Relaxed point defects in ScTaO4 (P2/c)

Each is one defect in a periodic cell, named by the atoms that it adds and removes. Nearby atoms may have rearranged, and its site needn't be the most stable one. Unless it was free, the lattice is the bulk crystal's, which may come from another functional.

One interstitial Cl atom (ClO64Sc16Ta16, charge -1), loosely relaxed in r2SCAN:
97
Lattice="9.6136 -5.6898 0.0149 -9.6136 -5.6898 -0.0149 0.2696 -5.6898 -10.2176" pbc="T T T"
O 4.065 -11.978 -10.037
O -0.813 -11.912 -9.895
O -0.769 -6.277 -9.861
O -5.612 -11.954 -9.846
O 3.832 -9.184 -9.752
O -0.984 -14.857 -9.707
O -1.003 -9.158 -9.719
O -5.799 -9.13 -9.712
Sc -2.176 -13.156 -9
Ta 5.038 -10.431 -8.987
Ta 0.289 -16.027 -8.911
Sc 2.731 -13.022 -8.856
Ta -4.584 -10.341 -8.935
Ta 0.24 -10.323 -8.877
Sc 2.663 -7.564 -8.919
Sc -2.154 -7.51 -8.928
O -3.308 -9.171 -8.163
O 6.286 -9.187 -8.213
O 1.518 -14.836 -8.138
O 1.532 -9.201 -8.098
O -3.524 -11.968 -7.985
O 1.16 -12.001 -8.002
O 1.327 -6.272 -7.999
O 6.091 -11.943 -7.931
O 3.637 -11.149 -7.759
O -5.639 -10.787 -7.317
O -0.847 -10.729 -7.282
O -0.778 -5.059 -7.286
O -1.08 -13.507 -7.218
O 3.805 -7.922 -7.183
O -1.061 -7.839 -7.151
O -5.86 -7.926 -7.14
Sc 7.433 -9.375 -6.538
Sc -7.016 -9.53 -6.409
Sc -2.27 -9.498 -6.376
Ta 0.278 -6.739 -6.375
Ta 5.005 -6.695 -6.371
Ta -4.696 -6.643 -6.38
Ta 0.184 -12.353 -6.348
Sc 2.802 -9.622 -6.343
O 4.791 -10.279 -5.946
O 1.545 -7.931 -5.666
O 1.43 -13.558 -5.586
O -3.484 -7.973 -5.609
O 6.262 -7.884 -5.575
O -3.586 -10.796 -5.449
O 1.241 -10.786 -5.406
O 1.28 -5.104 -5.421
Cl -2.768 -5.488 -5.012
O -0.916 -11.986 -4.754
O 3.92 -6.31 -4.767
O -1.022 -3.473 -4.661
O -5.967 -9.224 -4.615
O -1.152 -9.221 -4.612
O -0.535 -6.529 -4.61
O -5.663 -6.431 -4.642
O 3.475 -9.142 -4.36
Ta -4.672 -10.359 -3.858
Ta 0.124 -10.369 -3.807
Ta 4.811 -10.366 -3.831
Sc -7.124 -7.571 -3.796
Sc -2.272 -7.589 -3.786
Sc 7.358 -7.581 -3.812
Sc 2.455 -7.474 -3.825
Ta 0.16 -4.697 -3.831
O -3.424 -9.196 -3.016
O 6.118 -9.2 -3.024
O 1.258 -9.125 -2.961
O 1.375 -3.51 -3
O 1.126 -11.983 -2.86
O 5.991 -6.298 -2.924
O -3.705 -6.314 -2.764
O 1.24 -6.199 -2.724
O -0.976 -5.08 -2.25
O -0.979 -10.78 -2.203
O -5.839 -5.077 -2.204
O 3.888 -5.086 -2.239
O 3.588 -7.867 -2.066
O -1.196 -2.204 -2.052
O -6.041 -7.908 -2.043
O -1.193 -7.864 -2.021
Ta 4.905 -6.744 -1.35
Ta -4.806 -6.711 -1.251
Sc -2.369 -3.891 -1.269
Sc 2.463 -3.919 -1.262
Sc -2.334 -9.542 -1.244
Sc 2.431 -9.473 -1.229
Ta 0.066 -6.673 -1.225
Ta 0.043 -1.012 -1.245
O -3.54 -7.897 -0.476
O 6.127 -7.896 -0.472
O 1.29 -2.2 -0.459
O 1.302 -7.828 -0.396
O 1.068 -10.758 -0.321
O -3.758 -5.091 -0.3
O 1.067 -5.066 -0.256
O 5.901 -5.116 -0.329

One interstitial Cl atom (ClO64Sc16Ta16, charge +3), loosely relaxed in r2SCAN:
97
Lattice="9.6136 -5.6898 0.0149 -9.6136 -5.6898 -0.0149 0.2696 -5.6898 -10.2176" pbc="T T T"
O -5.569 -11.96 -9.881
O 4.008 -11.98 -9.886
O -0.787 -11.913 -9.896
O -0.803 -6.259 -9.915
O -5.82 -9.157 -9.753
O -1.018 -14.828 -9.704
O 3.799 -9.182 -9.748
O -1.004 -9.142 -9.746
Ta 0.252 -16.016 -8.983
Sc -2.21 -13.083 -9.044
Ta 5.033 -10.383 -8.972
Ta -4.561 -10.317 -8.958
Sc -2.185 -7.492 -8.962
Sc 2.71 -7.529 -8.967
Sc 2.613 -13.197 -8.947
Ta 0.261 -10.298 -8.934
O 6.24 -9.094 -8.268
O 1.497 -14.856 -8.153
O -3.343 -9.115 -8.123
O 1.486 -9.116 -8.124
O 1.345 -6.267 -8.062
O -3.523 -11.911 -7.993
O 1.279 -11.924 -7.998
O 6.077 -11.909 -7.944
O -5.649 -10.753 -7.351
O -1.067 -13.484 -7.272
O 3.926 -10.788 -7.349
O -0.835 -10.722 -7.335
O -0.77 -5.07 -7.345
O -5.887 -7.898 -7.196
O 3.769 -7.874 -7.174
O -1.057 -7.846 -7.196
Sc 7.394 -9.314 -6.68
Ta 0.31 -6.734 -6.539
Ta 0.198 -12.342 -6.394
Sc -7.042 -9.543 -6.414
Sc -2.206 -9.523 -6.412
Sc 2.572 -9.531 -6.393
Ta -4.748 -6.656 -6.449
Ta 4.99 -6.654 -6.4
O 1.388 -13.59 -5.594
O 1.463 -7.884 -5.61
O 6.292 -7.814 -5.62
O 5.872 -10.507 -5.502
O -3.3 -7.6 -5.531
O 1.191 -10.78 -5.434
O -3.625 -10.704 -5.433
O 1.215 -5.125 -5.436
Cl -2.202 -5.629 -5.087
O -0.909 -12.06 -4.783
O 3.892 -6.277 -4.777
O -5.723 -6.217 -4.803
O -0.709 -6.538 -4.679
O -1.35 -4.054 -4.729
O -1.198 -9.248 -4.604
O 3.636 -9.173 -4.623
O -5.946 -9.146 -4.645
Sc -7.098 -7.483 -3.858
Ta -4.753 -10.38 -3.842
Ta 0.098 -10.396 -3.814
Sc 2.54 -7.563 -3.842
Sc 7.229 -7.466 -3.787
Ta 4.785 -10.324 -3.681
Ta 0.328 -4.803 -3.731
Sc -2.351 -7.744 -3.628
O -3.481 -9.253 -2.959
O 1.318 -9.176 -3.042
O 6.142 -9.186 -3.029
O 1.363 -3.454 -3.041
O 1.121 -11.987 -2.881
O -3.754 -6.279 -2.895
O 5.904 -6.298 -2.866
O 1.215 -6.271 -2.833
O -0.959 -5.132 -2.263
O -1.015 -10.824 -2.241
O -5.874 -5.082 -2.174
O 3.792 -5.11 -2.216
O -1.184 -2.243 -2.153
O -6.033 -7.872 -2.092
O 3.6 -7.926 -2.09
O -1.183 -7.93 -1.984
Ta -4.786 -6.716 -1.264
Ta 4.812 -6.733 -1.266
Sc -2.342 -3.858 -1.284
Sc 2.464 -3.839 -1.253
Ta 0.025 -1.042 -1.283
Sc -2.345 -9.643 -1.199
Sc 2.374 -9.512 -1.244
Ta 0.013 -6.682 -1.218
O -3.522 -7.903 -0.537
O 1.272 -7.866 -0.461
O 6.09 -7.897 -0.49
O 1.286 -2.194 -0.478
O 1.036 -10.776 -0.361
O -3.725 -5.097 -0.327
O 1.061 -5.063 -0.321
O 5.86 -5.136 -0.307

One interstitial Cl atom (ClO64Sc16Ta16, atomic moments summing to 0.9 μB), loosely relaxed in r2SCAN:
97
Lattice="9.6136 -5.6898 0.0149 -9.6136 -5.6898 -0.0149 0.2696 -5.6898 -10.2176" pbc="T T T"
O -5.59 -11.978 -9.904
O 4.011 -11.981 -9.926
O -0.8 -11.933 -9.892
O -0.776 -6.265 -9.909
O -5.822 -9.166 -9.768
O 3.802 -9.202 -9.771
O -0.999 -14.834 -9.743
O -1.028 -9.153 -9.739
Ta 0.263 -16.01 -8.986
Sc -2.19 -13.168 -8.991
Ta -4.581 -10.354 -8.975
Sc 2.671 -7.554 -8.965
Sc -2.177 -7.488 -8.962
Sc 2.627 -13.163 -8.939
Ta 5.028 -10.383 -8.943
Ta 0.205 -10.323 -8.902
O 1.509 -14.849 -8.162
O -3.336 -9.162 -8.177
O 6.283 -9.172 -8.178
O 1.492 -9.171 -8.146
O -3.548 -11.953 -8.006
O 1.224 -11.962 -7.986
O 6.054 -11.983 -7.952
O 1.305 -6.289 -8.014
O -5.664 -10.763 -7.356
O 3.853 -10.839 -7.438
O -0.796 -5.024 -7.431
O -0.878 -10.744 -7.315
O -1.095 -13.52 -7.223
O -5.917 -7.88 -7.207
O -1.057 -7.855 -7.183
O 3.793 -7.909 -7.214
Ta 0.164 -12.368 -6.378
Sc 2.603 -9.552 -6.394
Sc -7.045 -9.517 -6.419
Sc -2.282 -9.509 -6.404
Sc 7.372 -9.401 -6.44
Ta -4.697 -6.702 -6.387
Ta 0.246 -6.687 -6.438
Ta 4.965 -6.677 -6.393
O 1.544 -7.869 -5.74
O 1.422 -13.544 -5.601
O 5.665 -10.541 -5.595
O -3.521 -7.935 -5.568
O 6.242 -7.825 -5.586
O 1.138 -5.031 -5.479
O -3.624 -10.764 -5.448
O 1.178 -10.75 -5.444
Cl -1.883 -5.863 -5.251
O -0.934 -11.955 -4.788
O -5.786 -6.274 -4.788
O 3.86 -6.273 -4.786
O -5.981 -9.193 -4.628
O -1.198 -9.221 -4.635
O 3.571 -9.139 -4.568
O -1.046 -3.361 -4.621
O -0.179 -6.754 -4.299
Ta -4.718 -10.373 -3.853
Ta 0.085 -10.372 -3.836
Ta 4.826 -10.326 -3.819
Sc -7.122 -7.522 -3.835
Sc 2.405 -7.47 -3.849
Sc 7.336 -7.512 -3.815
Ta 0.123 -4.64 -3.816
Sc -2.297 -7.68 -3.686
O 6.16 -9.209 -3.061
O -3.457 -9.224 -2.994
O 1.285 -9.124 -3.045
O 1.337 -3.466 -3.027
O 1.112 -11.966 -2.899
O -3.731 -6.302 -2.931
O 5.925 -6.301 -2.895
O 1.348 -6.106 -2.638
O -1.003 -5.1 -2.265
O -1.003 -10.783 -2.234
O -5.844 -5.085 -2.227
O 3.871 -5.065 -2.205
O -6.04 -7.894 -2.083
O 3.577 -7.872 -2.106
O -1.216 -2.192 -2.061
O -1.208 -7.894 -1.979
Sc 2.419 -9.5 -1.29
Ta -4.792 -6.708 -1.309
Ta 4.834 -6.716 -1.302
Sc 2.418 -3.929 -1.287
Sc -2.375 -3.849 -1.288
Ta 0.048 -1.017 -1.278
Sc -2.367 -9.595 -1.224
Ta 0.059 -6.658 -1.245
O -3.545 -7.889 -0.51
O 6.082 -7.893 -0.49
O 1.284 -2.21 -0.492
O 1.081 -10.783 -0.37
O 1.261 -7.883 -0.45
O -3.753 -5.091 -0.354
O 1.04 -5.071 -0.256
O 5.883 -5.135 -0.295

One interstitial Cl atom (ClO160Sc40Ta40, charge +1), relaxed in r2SCAN:
241
Lattice="-14.5552 0 5.0864 -9.4787 11.3796 -5.1237 -9.4787 -11.3796 -5.1237" pbc="T T T"
Sc -16.587 -1.841 -8.954
Ta -18.993 0.988 -8.972
O -17.755 2.173 -8.169
O -22.773 -0.603 -8.029
O -17.975 -0.612 -8.021
O -15.276 -5.095 -7.356
O -24.889 0.605 -7.371
O -20.088 0.586 -7.371
O -15.294 0.579 -7.363
O -20.317 -2.204 -7.227
O -15.504 -2.205 -7.196
O -15.523 3.481 -7.199
Ta -14.245 -6.703 -6.401
Sc -21.465 -3.862 -6.422
Sc -16.665 -3.873 -6.421
Ta -23.859 -1.014 -6.421
Ta -19.079 -1.024 -6.423
Ta -14.25 -1.027 -6.409
Sc -21.445 1.822 -6.42
Sc -16.664 1.82 -6.405
Ta -14.268 4.63 -6.369
Ta -19.06 4.677 -6.415
Sc -11.829 1.791 -6.342
O -13 -7.892 -5.616
O -27.418 -2.199 -5.634
O -22.611 -2.194 -5.625
O -17.825 -2.207 -5.642
O -13.003 -2.2 -5.603
O -22.559 3.5 -5.648
O -17.82 3.49 -5.618
O -13.008 3.472 -5.59
O -13.217 -5.081 -5.483
O -27.639 0.579 -5.463
O -22.842 0.609 -5.476
O -18.034 0.58 -5.459
O -13.226 0.583 -5.452
O -18.036 6.29 -5.458
O -13.245 6.276 -5.474
O -18.031 -5.101 -5.444
O -20.15 -6.294 -4.817
O -15.325 -6.276 -4.789
O -10.533 -6.289 -4.804
O -29.764 -0.608 -4.828
O -24.943 -0.613 -4.813
O -20.158 -0.607 -4.815
O -15.344 -0.582 -4.811
O -10.535 -0.579 -4.803
O -20.148 5.091 -4.809
O -15.352 5.081 -4.779
O -10.538 5.102 -4.818
O -10.537 10.759 -4.8
O -10.756 -9.213 -4.662
O -25.181 -3.498 -4.668
O -20.369 -3.504 -4.659
O -15.561 -3.472 -4.672
O -30.017 2.167 -4.678
O -25.218 2.153 -4.661
O -20.371 2.188 -4.656
O -15.566 2.201 -4.66
O -10.771 7.872 -4.656
O -15.56 -9.17 -4.629
O -10.75 -3.489 -4.644
O -10.745 2.208 -4.621
O -15.57 7.893 -4.647
Sc -11.866 -7.568 -3.884
Ta -23.937 -4.679 -3.874
Ta -14.301 -4.63 -3.893
Sc -26.334 -1.836 -3.875
Sc -21.527 -1.845 -3.862
Sc -16.741 -1.79 -3.922
Sc -11.905 -1.819 -3.857
Ta -28.776 0.98 -3.885
Ta -23.926 1.002 -3.869
Ta -19.126 1.008 -3.862
Ta -14.319 1.028 -3.853
Sc -16.739 3.849 -3.856
Sc -21.512 3.858 -3.852
Ta -19.122 6.708 -3.854
Ta -14.325 6.704 -3.862
Sc -11.929 9.531 -3.865
Ta -14.316 -10.368 -3.849
Sc -7.139 -7.558 -3.837
Sc -16.72 -7.502 -3.845
Ta -19.139 -4.69 -3.848
Ta -9.51 -4.677 -3.847
Sc -7.124 -1.821 -3.842
Ta -9.491 1.025 -3.84
Sc -26.416 3.664 -3.777
Sc -11.905 3.874 -3.841
Sc -7.104 3.863 -3.84
Ta -9.519 6.704 -3.849
Sc -16.713 9.559 -3.841
O -17.876 -9.168 -3.068
O -27.482 -3.5 -3.074
O -22.693 -3.493 -3.074
O -17.868 -3.49 -3.092
O -13.046 -3.48 -3.064
O -22.696 2.209 -3.078
O -17.881 2.186 -3.064
O -13.065 2.206 -3.066
O -17.873 7.889 -3.064
O -13.074 7.878 -3.062
O -8.268 7.881 -3.053
O -13.071 -9.183 -3.048
O -13.22 -6.29 -2.962
O -8.28 -3.486 -3.04
O -27.519 2.13 -3.011
O -8.253 2.205 -3.036
O -22.621 7.92 -3.035
O -22.923 -6.298 -2.928
O -18.129 -6.311 -2.866
O -8.495 -6.298 -2.901
O -27.73 -0.624 -2.927
O -22.902 -0.593 -2.918
O -18.105 -0.602 -2.914
O -13.275 -0.578 -2.899
O -8.482 -0.586 -2.891
O -27.809 5.047 -2.916
O -22.836 5.134 -2.879
O -18.1 5.092 -2.906
O -13.293 5.096 -2.906
O -8.488 5.094 -2.896
O -25.025 -5.091 -2.269
O -20.289 -5.134 -2.298
O -15.315 -5.045 -2.259
O -25.02 0.602 -2.262
O -20.222 0.593 -2.258
O -24.996 6.311 -2.309
O -15.408 6.297 -2.251
O -10.596 -5.081 -2.238
O -5.872 -5.089 -2.176
O -15.605 -2.128 -2.166
O -15.394 0.626 -2.25
O -10.594 0.613 -2.242
O -5.797 0.603 -2.234
O -20.202 6.299 -2.248
O -10.603 6.287 -2.243
O -25.252 -7.889 -2.112
O -20.504 -7.92 -2.141
O -10.811 -7.893 -2.099
O -15.627 -7.827 -2.054
O -25.244 -2.185 -2.113
O -20.428 -2.209 -2.098
O -10.815 -2.172 -2.093
O -6.02 -2.196 -2.091
O -25.256 3.49 -2.084
O -20.432 3.494 -2.103
O -15.643 3.501 -2.102
O -10.823 3.499 -2.086
O -6.016 3.502 -2.077
O -20.422 9.188 -2.094
O -15.63 9.188 -2.091
Ta -14.249 -6.703 -1.399
Sc -16.706 -3.66 -1.4
Sc -21.63 -9.576 -1.326
Sc -16.809 -9.549 -1.312
Ta -19.291 -6.775 -1.33
Ta -24.003 -6.707 -1.322
Sc -21.613 -3.858 -1.324
Sc -26.386 -3.849 -1.32
Sc -11.952 -3.821 -1.302
Sc -7.226 -3.81 -1.254
Ta -23.999 -1.007 -1.314
Ta -19.198 -1.001 -1.307
Ta -14.347 -0.979 -1.291
Ta -9.577 -0.987 -1.291
Ta -4.775 -1.011 -1.29
Sc -21.598 1.845 -1.314
Sc -16.791 1.837 -1.302
Sc -11.982 1.842 -1.308
Sc -7.162 1.849 -1.274
Ta -23.985 4.691 -1.327
Ta -19.188 4.679 -1.302
Ta -14.399 4.684 -1.312
Ta -9.572 4.676 -1.29
Sc -26.404 7.502 -1.331
Sc -21.559 7.518 -1.27
Sc -16.79 7.521 -1.302
Ta -19.172 10.369 -1.309
O -18.102 -8.003 -0.496
O -22.763 -7.896 -0.522
O -18.427 -4.915 -0.492
O -22.754 -2.188 -0.52
O -17.906 -2.151 -0.515
O -13.108 -2.166 -0.498
O -8.335 -2.165 -0.477
O -3.531 -2.209 -0.511
O -22.755 3.505 -0.517
O -17.944 3.498 -0.508
O -13.152 3.492 -0.523
O -8.32 3.508 -0.483
O -22.746 9.178 -0.51
O -22.981 -10.801 -0.364
O -22.977 -5.091 -0.367
O -13.337 -5.079 -0.362
O -22.967 0.608 -0.361
O -18.182 0.614 -0.363
O -22.974 6.294 -0.359
O -13.36 0.609 -0.348
O -8.554 0.622 -0.339
O -3.748 0.596 -0.332
O -18.163 6.288 -0.349
O -13.359 6.284 -0.346
Cl -16.827 -5.687 -0.028
O -20.307 -6.301 0.311
O -20.283 -0.609 0.299
O -15.486 -0.579 0.287
O -10.665 -0.578 0.312
O -5.864 -0.595 0.316
O -20.287 5.096 0.294
O -15.483 5.093 0.296
O -15.221 -6.462 0.438
O -15.543 -3.377 0.443
O -20.514 2.194 0.449
O -20.567 -3.5 0.472
O -10.883 -3.483 0.47
O -15.707 2.2 0.458
O -10.9 2.203 0.458
O -20.494 7.888 0.471
Ta -19.265 1.015 1.245
Sc -12.087 3.863 1.217
Ta -19.399 -4.676 1.349
Ta -14.355 -4.606 1.278
Sc -16.837 -1.83 1.26
Sc -12.017 -1.803 1.274
Ta -14.474 1.011 1.257
Ta -9.65 1.033 1.26
Sc -16.857 3.859 1.25
Ta -19.247 6.697 1.26
O -18.019 -3.552 2.001
O -18.016 2.192 2.039
O -13.224 2.192 2.042
O -18.235 -0.605 2.195
O -13.431 -0.602 2.209
O -8.615 -0.583 2.216
O -18.238 5.083 2.199
O -15.552 0.583 2.855
O -10.736 0.603 2.863
O -15.769 -2.211 3.016
Ta -14.517 -1.032 3.812
Sc -16.933 1.821 3.789

One interstitial Cl atom (ClO160Sc40Ta40, charge +2, atomic moments summing to 0.9 μB), relaxed in r2SCAN:
241
Lattice="-14.5552 0 5.0864 -9.4787 11.3796 -5.1237 -9.4787 -11.3796 -5.1237" pbc="T T T"
Sc -16.586 -1.839 -8.966
Ta -18.992 1.005 -8.967
O -17.746 2.184 -8.17
O -22.776 -0.579 -8.016
O -17.959 -0.609 -8.012
O -15.28 -5.1 -7.361
O -24.888 0.578 -7.385
O -20.086 0.575 -7.372
O -15.274 0.609 -7.358
O -20.291 -2.208 -7.179
O -15.502 -2.194 -7.204
O -15.554 3.493 -7.186
Ta -14.234 -6.696 -6.394
Sc -21.461 -3.868 -6.404
Sc -16.642 -3.861 -6.401
Sc -11.846 -3.85 -6.404
Ta -23.873 -1.027 -6.42
Ta -19.034 -1.024 -6.403
Ta -14.256 -1.013 -6.41
Sc -21.45 1.823 -6.426
Sc -16.672 1.815 -6.405
Sc -11.865 1.841 -6.395
Ta -19.055 4.677 -6.416
Ta -14.409 4.664 -6.281
Sc -11.923 7.726 -6.242
O -12.991 -7.88 -5.606
O -27.431 -2.187 -5.636
O -22.616 -2.202 -5.634
O -17.798 -2.205 -5.601
O -13.005 -2.187 -5.615
O -22.595 3.483 -5.63
O -17.827 3.484 -5.608
O -13.021 3.549 -5.638
O -18.037 -5.092 -5.467
O -13.227 -5.081 -5.459
O -27.652 0.598 -5.485
O -22.82 0.581 -5.467
O -18.032 0.586 -5.454
O -13.229 0.612 -5.461
O -18.04 6.297 -5.469
O -13.327 6.324 -5.445
O -20.148 -6.288 -4.81
O -15.343 -6.281 -4.803
O -10.531 -6.285 -4.802
O -29.769 -0.592 -4.83
O -24.945 -0.62 -4.814
O -20.142 -0.611 -4.807
O -15.343 -0.596 -4.804
O -10.545 -0.571 -4.799
O -20.145 5.083 -4.808
O -10.517 5.098 -4.843
O -10.533 10.782 -4.793
O -25.194 -3.5 -4.672
O -20.375 -3.495 -4.652
O -25.157 2.125 -4.746
O -29.979 2.206 -4.672
O -15.566 2.202 -4.659
O -10.753 2.229 -4.663
O -15.431 5.09 -4.732
O -10.754 -9.192 -4.641
O -15.56 -3.497 -4.641
O -10.757 -3.486 -4.646
O -20.373 2.173 -4.65
O -15.59 7.896 -4.647
O -10.756 7.907 -4.585
Sc -26.262 3.654 -4.036
Ta -14.312 -10.353 -3.858
Sc -16.724 -7.512 -3.873
Sc -11.893 -7.53 -3.852
Sc -7.14 -7.543 -3.851
Ta -23.951 -4.683 -3.883
Ta -19.122 -4.67 -3.866
Ta -9.511 -4.672 -3.858
Sc -26.344 -1.838 -3.874
Sc -21.533 -1.833 -3.877
Sc -11.921 -1.817 -3.868
Sc -7.145 -1.801 -3.852
Ta -28.75 1 -3.879
Ta -23.893 0.982 -3.865
Ta -19.131 0.985 -3.855
Ta -14.326 1.015 -3.854
Sc -21.501 3.829 -3.871
Sc -11.915 3.881 -3.857
Ta -19.131 6.702 -3.861
Sc -16.735 9.556 -3.852
Ta -14.309 -4.674 -3.848
Sc -16.707 -1.844 -3.842
Ta -9.515 1.043 -3.848
Sc -16.785 3.806 -3.816
Sc -7.06 3.851 -3.786
Ta -9.5 6.695 -3.827
Ta -14.338 6.753 -3.805
Sc -11.892 9.61 -3.766
O -17.894 -9.172 -3.098
O -27.492 -3.498 -3.076
O -22.706 -3.483 -3.097
O -17.87 -3.507 -3.05
O -13.064 -3.485 -3.064
O -8.263 -3.487 -3.058
O -27.455 2.16 -3.101
O -22.688 2.198 -3.054
O -13.073 2.21 -3.083
O -22.631 7.887 -3.091
O -17.889 7.89 -3.066
O -13.071 -9.178 -3.049
O -17.888 2.163 -3.042
O -8.256 2.203 -3.041
O -27.924 4.886 -3.024
O -13.074 7.912 -3.037
O -8.259 7.876 -3.042
O -22.905 -6.28 -2.916
O -18.099 -6.281 -2.9
O -13.286 -6.301 -2.933
O -8.485 -6.29 -2.898
O -27.725 -0.607 -2.93
O -22.91 -0.592 -2.915
O -18.103 -0.624 -2.902
O -13.295 -0.595 -2.902
O -8.489 -0.573 -2.9
O -22.892 5.108 -2.922
O -18.111 5.089 -2.9
O -13.316 5.104 -2.918
O -8.491 5.083 -2.896
Cl -26.37 5.689 -2.595
O -25.027 -5.086 -2.269
O -20.216 -5.083 -2.258
O -10.595 -5.089 -2.253
O -25.024 0.631 -2.267
O -20.217 0.573 -2.253
O -15.412 0.595 -2.252
O -10.604 0.624 -2.251
O -20.221 6.29 -2.256
O -10.608 6.281 -2.253
O -15.391 -5.104 -2.235
O -5.814 -5.108 -2.231
O -5.797 0.591 -2.238
O -15.42 6.301 -2.22
O -24.817 6.493 -2.166
O -25.248 -7.881 -2.115
O -20.447 -7.876 -2.111
O -15.633 -7.912 -2.117
O -10.817 -7.89 -2.087
O -25.257 -2.176 -2.112
O -20.45 -2.203 -2.113
O -15.634 -2.21 -2.071
O -10.818 -2.164 -2.111
O -6.018 -2.199 -2.1
O -25.176 3.52 -2.143
O -20.443 3.487 -2.096
O -15.642 3.485 -2.09
O -10.836 3.507 -2.103
O -6.001 3.483 -2.056
O -20.439 9.195 -2.107
O -15.635 9.178 -2.105
Sc -16.815 -9.611 -1.388
Sc -21.646 -3.851 -1.368
Sc -21.599 -9.54 -1.311
Ta -14.369 -6.753 -1.349
Ta -24.004 -6.7 -1.322
Ta -19.207 -6.695 -1.327
Sc -16.791 -3.881 -1.297
Sc -11.921 -3.806 -1.338
Sc -7.205 -3.829 -1.282
Ta -24.02 -0.996 -1.308
Ta -19.192 -1.044 -1.306
Ta -14.38 -1.015 -1.299
Ta -9.575 -0.986 -1.298
Ta -4.814 -0.983 -1.288
Sc -21.562 1.801 -1.301
Sc -16.785 1.817 -1.286
Sc -11.999 1.844 -1.311
Sc -7.174 1.832 -1.276
Ta -23.861 4.664 -1.259
Ta -19.195 4.672 -1.296
Ta -14.398 4.674 -1.306
Ta -9.584 4.67 -1.288
Sc -21.566 7.542 -1.303
Sc -16.813 7.53 -1.301
Ta -19.192 10.375 -1.31
O -17.95 -7.907 -0.568
O -22.761 -7.888 -0.521
O -22.772 -2.181 -0.527
O -17.953 -2.229 -0.491
O -13.141 -2.202 -0.495
O -8.333 -2.174 -0.504
O -22.705 3.463 -0.477
O -17.95 3.486 -0.507
O -13.146 3.497 -0.512
O -8.332 3.495 -0.501
O -22.762 9.174 -0.519
O -22.971 -10.788 -0.361
O -22.978 -5.082 -0.373
O -13.276 -5.091 -0.421
O -3.549 -2.126 -0.407
O -22.975 0.612 -0.358
O -18.162 0.571 -0.355
O -18.175 6.285 -0.352
O -18.189 -5.098 -0.311
O -13.363 0.596 -0.35
O -8.564 0.611 -0.347
O -3.762 0.62 -0.339
O -22.922 6.261 -0.341
O -13.364 6.281 -0.35
O -20.339 -6.261 0.274
O -15.379 -6.324 0.292
O -20.287 -0.612 0.291
O -15.477 -0.612 0.307
O -10.675 -0.586 0.3
O -5.886 -0.582 0.313
O -20.283 5.082 0.306
O -15.479 5.081 0.305
O -20.557 -3.463 0.409
O -10.908 2.205 0.448
O -15.685 -3.549 0.485
O -10.879 -3.484 0.454
O -20.49 2.181 0.46
O -15.701 2.187 0.461
O -6.091 2.202 0.481
O -20.5 7.887 0.454
Ta -14.298 -4.664 1.128
Ta -19.401 -4.664 1.192
Sc -16.841 -1.841 1.241
Ta -19.241 0.996 1.241
Ta -9.672 1.023 1.25
Sc -12.064 3.861 1.247
Sc -12.034 -1.815 1.252
Ta -14.45 1.013 1.257
Sc -16.861 3.85 1.251
Ta -19.258 6.7 1.255
O -18.005 2.176 2.045
O -18.085 -3.52 2.076
O -13.204 2.194 2.051
O -18.237 -0.632 2.2
O -13.432 -0.609 2.204
O -8.621 -0.576 2.218
O -18.235 5.086 2.202
O -15.536 0.607 2.862
O -10.747 0.609 2.859
O -15.807 -2.16 3.033
Ta -14.512 -1 3.812
Sc -16.917 1.838 3.807
